Relaxed crystal structures

Hf2NbFe8Al (R3m), relaxed in r2SCAN:
{"group": "R3m", "cell": {"a": 4.887, "c": 23.946}, "sites": [["Hf", "3a", 0, 0, 0], ["Hf", "3a", 0, 0, 0.1279], ["Nb", "3a", 0, 0, 0.5063], ["Fe", "3a", 0, 0, 0.3143], ["Fe", "3a", 0, 0, 0.815], ["Fe", "9b", 0.167, 0.833, 0.3979], ["Fe", "9b", 0.1672, 0.8328, 0.8985], ["Al", "3a", 0, 0, 0.6279]]}

Hf2NbFe8Al (P3m1), relaxed in r2SCAN:
{"group": "P3m1", "cell": {"a": 4.896, "c": 7.957}, "sites": [["Hf", "1b", "1/3", "2/3", 0.058], ["Hf", "1b", "1/3", "2/3", 0.4438], ["Nb", "1c", "2/3", "1/3", 0.5755], ["Al", "1c", "2/3", "1/3", 0.9417], ["Fe", "1a", 0, 0, 0.0012], ["Fe", "1a", 0, 0, 0.5019], ["Fe", "3d", 0.831, 0.169, 0.2527], ["Fe", "3d", 0.1671, 0.8329, 0.7532]]}
